Relaxed surfaces of RbZr4O2N3 (R-3m)

Miller indices refer to the conventional cell with roughly a = 3.3 Å, c = 43.3 Å. A slab's termination, or an adsorbate's site, needn't be the most stable one. Unless it was free, the lattice is the bulk crystal's, which may come from another functional.

A (0001) slab (6 N, 4 O, 2 Rb and 8 Zr atoms), relaxed in r2SCAN with the first 10 atoms held:
20
Lattice="3.2619 0 0 0 5.6498 0 0 0 30.3178" pbc="T T F"
N 0 0 12.492
N 1.631 2.825 12.492
Zr 0 1.883 13.815
Zr 1.631 4.708 13.815
N 1.631 0.942 15.159
N 0 3.767 15.159
Zr 0 0 16.503
Zr 1.631 2.825 16.503
N 0 1.883 17.826
N 1.631 4.708 17.826
Rb 0 0.04 8.001
O 0 1.855 10.127
O 1.631 4.742 10.078
Zr 0 3.753 11.218
Zr 1.631 0.953 11.257
Zr 1.631 0.93 19.061
Zr 0 3.78 19.1
O 0 0.028 20.191
O 1.631 2.791 20.24
Rb 0 1.843 22.317

A (1 0 -1 10) slab (15 N, 10 O, 5 Rb and 20 Zr atoms), relaxed in r2SCAN:
50
Lattice="3.2619 0 0 0 17.2203 0 0 0 26.0714" pbc="T T F"
Rb 1.631 6.146 7.482
O 0 8.944 7.926
N 0 11.804 8.213
Zr 1.631 10.274 8.256
N 0 15.036 8.346
N 0 0.967 8.359
Zr 1.631 13.437 8.481
Zr 1.631 16.611 8.548
Zr 1.631 2.482 8.601
O 0 4.072 8.578
O 1.631 10.187 10.306
Rb 0 7.79 10.456
Zr 0 11.805 10.547
Zr 0 0.983 10.741
N 1.631 13.322 10.664
Zr 0 14.893 10.706
N 1.631 16.538 10.714
N 1.631 2.594 10.782
Zr 0 4.119 10.767
O 1.631 5.611 10.955
O 0 11.773 12.825
Zr 1.631 13.286 12.873
N 0 0.887 13.036
Zr 1.631 2.498 13.043
N 0 4.151 13.045
Rb 1.631 9.497 13.036
N 0 14.843 13.026
Zr 1.631 16.495 13.028
Zr 1.631 5.708 13.199
O 0 7.221 13.247
O 1.631 13.383 15.116
Zr 0 0.791 15.331
Zr 0 14.874 15.304
N 1.631 16.4 15.289
N 1.631 2.456 15.358
Zr 0 4.101 15.365
N 1.631 5.672 15.407
Zr 0 7.189 15.524
Rb 0 11.203 15.616
O 1.631 8.807 15.765
Zr 1.631 2.383 17.523
O 0 14.921 17.493
Zr 1.631 16.511 17.47
Zr 1.631 5.557 17.591
N 0 0.806 17.713
N 0 3.958 17.725
Zr 1.631 8.72 17.815
N 0 7.19 17.858
O 0 10.05 18.146
Rb 1.631 12.848 18.59

A (10-17) slab (12 N, 8 O, 4 Rb and 16 Zr atoms), relaxed in r2SCAN with the first 15 atoms held:
40
Lattice="3.2619 0 0 -1.6309 15.853 0 0 0 26.2032" pbc="T T F"
N 1.631 0.607 11.213
Zr 0 2.202 11.519
N 1.631 3.816 11.817
Zr 0 5.429 12.115
N 1.631 7.024 12.421
Zr 0 8.53 12.768
O 1.631 10.036 13.115
Rb 0 12.329 13.102
O 1.631 14.623 13.088
Zr 1.631 0.275 13.436
N 0 1.782 13.782
Zr 1.631 3.377 14.088
N 0 4.99 14.386
Zr 1.631 6.604 14.684
N 0 8.198 14.99
Rb 0 11.135 6.059
O 1.631 12.754 7.636
Zr 0 13.972 8.354
N 1.631 15.452 8.564
Zr 1.631 1.129 9.082
N 0 2.732 9.239
Zr 1.631 4.258 9.692
N 0 5.837 9.785
Rb 1.631 10.954 10.007
Zr 1.631 7.279 10.256
O 0 13.451 10.35
O 0 8.77 10.594
Zr 1.631 15.001 10.865
Zr 1.631 9.644 15.32
O 1.631 0.048 15.67
O 0 11.181 15.838
Zr 0 1.552 15.915
Rb 1.631 13.714 16.269
N 1.631 2.973 16.439
Zr 0 4.556 16.512
N 1.631 6.076 16.978
Zr 0 7.654 17.113
N 1.631 9.198 17.596
Zr 0 10.759 17.851
O 1.631 11.889 18.353

A (10-14) slab (12 N, 8 O, 4 Rb and 16 Zr atoms), relaxed in r2SCAN with the first 18 atoms held:
40
Lattice="3.2619 0 0 0 14.9016 0 0 0 28.8011" pbc="T T F"
Zr 1.631 10.503 12.05
Zr 0 5.199 12.463
O 0 11.926 12.652
N 1.631 6.737 13.034
Rb 1.631 14.188 13.034
O 0 1.548 13.416
Zr 0 8.275 13.605
Zr 1.631 2.97 14.018
N 1.631 9.793 14.182
N 0 4.395 14.619
Zr 0 11.217 14.783
Zr 1.631 5.913 15.196
O 1.631 12.64 15.385
Rb 0 0 15.767
N 0 7.451 15.767
O 1.631 2.262 16.149
Zr 1.631 8.989 16.339
Zr 0 3.685 16.751
O 0 0.727 7.871
Zr 1.631 1.738 8.6
N 0 3.211 9.14
Rb 0 13.389 9.344
Zr 1.631 4.625 9.904
N 0 6.152 10.315
O 1.631 0.92 10.486
Zr 1.631 7.58 11.023
Zr 0 2.337 11.296
N 0 9.12 11.416
N 1.631 3.718 11.912
N 0 10.469 16.889
N 1.631 5.068 17.385
Zr 1.631 11.851 17.505
Zr 0 6.607 17.778
O 0 13.268 18.315
N 1.631 8.035 18.486
Zr 0 9.562 18.897
Rb 1.631 0.799 19.457
N 1.631 10.977 19.662
Zr 0 12.45 20.201
O 1.631 13.46 20.93
